Relaxed structures: P42/mnm RuO2(100) on P42/n Zr3Ge(110)

6 cells of RuO2(100) on 1 of Zr3Ge(110), with [01-1] along [001]; the film is strained by +2.5% and +0.1% in the plane and −1.9% along its normal. The learned potential PET-MAD placed the film on the substrate, for up to three pairs of terminations. DFT then relaxed up to 6 Å on each side of the interface, with the rest of the substrate held and the rest of the film rigid, and the same atoms of each slab alone.

The strained slab of P42/mnm RuO2(100) alone (72 O and 36 Ru atoms), relaxed in r2SCAN+rVV10:
108
Lattice="5.4603 0 0 0 15.6675 0 0 0 25.92" pbc="T T F"
O 5.054 1.835 6.546
O 3.235 4.446 6.546
O 1.414 7.057 6.545
O 5.055 9.668 6.546
O 3.234 12.28 6.546
O 1.415 14.891 6.546
Ru 0.951 0.841 7.465
Ru 4.591 3.453 7.465
Ru 2.771 6.064 7.464
Ru 0.951 8.675 7.464
Ru 4.591 11.287 7.464
Ru 2.771 13.897 7.465
O 2.646 0.094 8.308
O 0.825 2.705 8.309
O 4.465 5.317 8.308
O 2.645 7.928 8.309
O 0.825 10.54 8.308
O 4.466 13.151 8.309
O 5.342 0.066 8.809
O 3.522 2.677 8.809
O 1.702 5.288 8.808
O 5.343 7.899 8.808
O 3.522 10.51 8.808
O 1.702 13.121 8.809
Ru 3.748 0.89 9.667
Ru 1.928 3.501 9.667
Ru 0.107 6.112 9.667
Ru 3.748 8.723 9.667
Ru 1.927 11.334 9.667
Ru 0.108 13.946 9.667
O 2.143 1.705 10.537
O 0.324 4.316 10.537
O 3.964 6.928 10.537
O 2.144 9.539 10.537
O 0.324 12.15 10.537
O 3.964 14.761 10.537
O 4.876 1.705 10.996
O 3.056 4.316 10.997
O 1.235 6.927 10.997
O 4.875 9.538 10.998
O 3.055 12.15 10.997
O 1.236 14.761 10.998
Ru 1.004 0.878 11.871
Ru 4.644 3.489 11.871
Ru 2.824 6.1 11.871
Ru 1.004 8.711 11.871
Ru 4.644 11.323 11.871
Ru 2.824 13.934 11.871
O 2.589 0.05 12.753
O 0.769 2.662 12.753
O 4.409 5.273 12.753
O 2.589 7.884 12.753
O 0.769 10.495 12.753
O 4.409 13.107 12.753
O 5.318 0.046 13.16
O 3.498 2.657 13.16
O 1.678 5.268 13.16
O 5.318 7.879 13.16
O 3.498 10.491 13.16
O 1.678 13.102 13.16
Ru 3.742 0.892 14.054
Ru 1.922 3.503 14.054
Ru 0.102 6.115 14.054
Ru 3.742 8.726 14.054
Ru 1.922 11.337 14.054
Ru 0.102 13.948 14.054
O 2.155 1.717 14.922
O 0.334 4.329 14.922
O 3.975 6.94 14.922
O 2.155 9.551 14.922
O 0.334 12.162 14.922
O 3.975 14.774 14.922
O 4.885 1.718 15.382
O 3.065 4.33 15.382
O 1.245 6.941 15.382
O 4.885 9.552 15.382
O 3.065 12.164 15.382
O 1.245 14.775 15.382
Ru 1.02 0.896 16.256
Ru 4.66 3.507 16.256
Ru 2.84 6.119 16.256
Ru 1.02 8.73 16.256
Ru 4.66 11.341 16.256
Ru 2.84 13.953 16.256
O 2.613 0.074 17.127
O 0.793 2.685 17.127
O 4.433 5.296 17.127
O 2.613 7.907 17.127
O 0.793 10.519 17.127
O 4.433 13.13 17.127
O 5.371 0.098 17.616
O 3.551 2.709 17.616
O 1.731 5.32 17.616
O 5.371 7.932 17.616
O 3.551 10.543 17.616
O 1.731 13.154 17.616
Ru 3.682 0.849 18.466
Ru 1.862 3.46 18.466
Ru 0.041 6.071 18.466
Ru 3.682 8.683 18.466
Ru 1.862 11.294 18.466
Ru 0.041 13.905 18.466
O 2.32 1.837 19.373
O 0.499 4.449 19.373
O 4.14 7.06 19.373
O 2.32 9.671 19.373
O 0.499 12.283 19.373
O 4.14 14.894 19.373

The interface (16 Ge, 72 O, 36 Ru and 48 Zr atoms), relaxed in r2SCAN+rVV10:
172
Lattice="5.4603 0 0 0 15.6675 0 0 0 40.96" pbc="T T F"
Zr 2.821 0.603 6.696
Zr 5.354 8.438 6.691
Zr 0.449 2.366 6.954
Zr 2.269 10.187 6.953
Zr 2.666 7.13 7.187
Zr 0.069 14.964 7.186
Zr 5.426 5.409 7.33
Zr 2.752 13.25 7.326
Zr 2.867 3.726 8.315
Zr 5.321 11.561 8.316
Ge 4.323 1.289 8.921
Ge 3.863 9.123 8.921
Zr 1.565 0.881 9.543
Zr 1.162 8.71 9.541
Ge 1.556 5.9 9.564
Ge 1.171 13.735 9.565
Zr 4.208 6.554 9.937
Zr 3.978 14.39 9.939
Zr 0.038 3.64 9.998
Zr 2.686 11.471 9.993
Zr 3.939 1.303 11.733
Zr 2.691 4.196 11.661
Zr 4.251 9.137 11.733
Zr 0.039 12.03 11.661
Ge 1.164 1.927 12.126
Ge 1.566 9.761 12.126
Zr 1.209 6.949 12.15
Zr 1.521 14.782 12.15
Ge 3.894 6.555 12.775
Ge 4.296 14.389 12.775
Zr 5.278 4.108 13.29
Zr 2.912 11.942 13.29
Zr 5.421 0.813 14.485
Zr 2.769 8.647 14.485
Zr 2.548 2.442 14.573
Zr 0.182 10.276 14.573
Zr 2.548 5.392 14.956
Zr 5.421 7.02 15.043
Zr 0.182 13.226 14.956
Zr 2.769 14.854 15.043
Zr 5.401 3.744 16.212
Zr 2.779 11.554 16.253
Ge 3.956 1.323 16.791
Ge 4.226 9.155 16.784
Zr 1.249 0.869 17.364
Ge 1.202 5.926 17.501
Zr 1.444 8.771 17.481
Ge 1.459 13.741 17.475
Zr 3.945 6.575 17.609
Zr 4.145 14.383 17.566
Zr 2.848 3.686 17.794
Zr 5.318 11.511 17.873
Zr 0.391 3.995 19.576
Zr 2.371 11.903 19.572
Zr 3.753 8.889 19.738
Zr 4.416 0.926 19.825
Ge 1.849 1.839 19.755
Ge 0.771 9.652 20.008
Ge 4.427 13.669 19.998
Ge 4.179 6.039 20.084
Zr 1.639 14.784 20.32
Zr 1.467 6.913 20.405
O 3.237 10.542 20.904
Zr 3.26 3.704 21.07
O 4.904 2.513 21.207
O 1.379 5.011 21.276
O 1.439 12.841 21.251
O 3.16 15.617 21.403
O 3.162 7.934 21.47
Zr 4.825 11.607 21.757
Ru 5.2 8.529 22.169
Ru 3.16 13.704 22.202
Ru 1.141 3.109 22.274
Ru 3.171 6.003 22.336
Ru 1.66 10.757 22.263
Ru 4.972 0.531 22.368
O 1.115 1.331 23.11
O 2.942 4.007 23.084
O 4.829 6.678 23.1
O 1.317 9.086 23.12
O 3.168 11.856 23.086
O 4.828 14.424 23.09
O 0.334 11.712 23.576
O 3.832 1.438 23.68
O 0.174 4.042 23.695
O 3.933 9.233 23.722
O 2.044 14.458 23.679
O 2.038 6.621 23.778
Ru 2.253 0.582 24.521
Ru 0.41 5.825 24.54
Ru 0.486 13.63 24.537
Ru 4.074 3.196 24.57
Ru 2.308 8.397 24.587
Ru 4.157 10.96 24.63
O 2.459 2.384 25.394
O 4.267 4.998 25.401
O 0.661 7.604 25.425
O 2.521 10.21 25.434
O 4.337 12.801 25.41
O 0.653 15.42 25.393
O 3.392 15.431 25.847
O 5.205 2.376 25.869
O 1.54 4.992 25.87
O 3.409 7.585 25.903
O 5.257 10.178 25.914
O 1.595 12.818 25.854
Ru 4.984 0.584 26.733
Ru 1.336 3.2 26.734
Ru 3.157 5.802 26.748
Ru 1.366 11.031 26.75
Ru 3.176 13.645 26.725
Ru 5.002 8.409 26.765
O 1.114 1.412 27.63
O 2.934 4.024 27.63
O 4.754 6.635 27.63
O 1.114 9.246 27.63
O 2.934 11.857 27.63
O 4.754 14.469 27.63
O 3.843 1.417 28.037
O 0.203 4.028 28.037
O 2.023 6.639 28.037
O 3.843 9.251 28.037
O 0.203 11.862 28.037
O 2.023 14.473 28.037
Ru 2.267 0.571 28.931
Ru 4.087 3.182 28.931
Ru 0.447 5.793 28.931
Ru 2.267 8.404 28.931
Ru 4.087 11.015 28.931
Ru 0.447 13.627 28.931
O 2.499 2.357 29.799
O 4.32 4.968 29.799
O 0.679 7.579 29.799
O 2.499 10.19 29.799
O 4.32 12.802 29.799
O 0.679 15.413 29.799
O 5.23 2.355 30.259
O 1.59 4.967 30.259
O 3.41 7.578 30.259
O 5.23 10.189 30.259
O 1.59 12.8 30.259
O 3.41 15.412 30.259
Ru 5.005 0.566 31.133
Ru 1.365 3.178 31.133
Ru 3.185 5.789 31.133
Ru 5.005 8.4 31.133
Ru 1.365 11.011 31.133
Ru 3.185 13.623 31.133
O 1.138 1.389 32.004
O 2.958 4 32.004
O 4.778 6.611 32.004
O 1.138 9.223 32.004
O 2.958 11.834 32.004
O 4.778 14.445 32.004
O 3.896 1.365 32.493
O 0.256 3.976 32.493
O 2.076 6.587 32.493
O 3.896 9.198 32.493
O 0.256 11.81 32.493
O 2.076 14.421 32.493
Ru 2.206 0.614 33.343
Ru 4.027 3.225 33.343
Ru 0.386 5.836 33.343
Ru 2.206 8.447 33.343
Ru 4.027 11.059 33.343
Ru 0.386 13.67 33.343
O 2.664 2.236 34.25
O 4.485 4.848 34.25
O 0.844 7.459 34.25
O 2.664 10.07 34.25
O 4.485 12.681 34.25
O 0.844 15.293 34.25
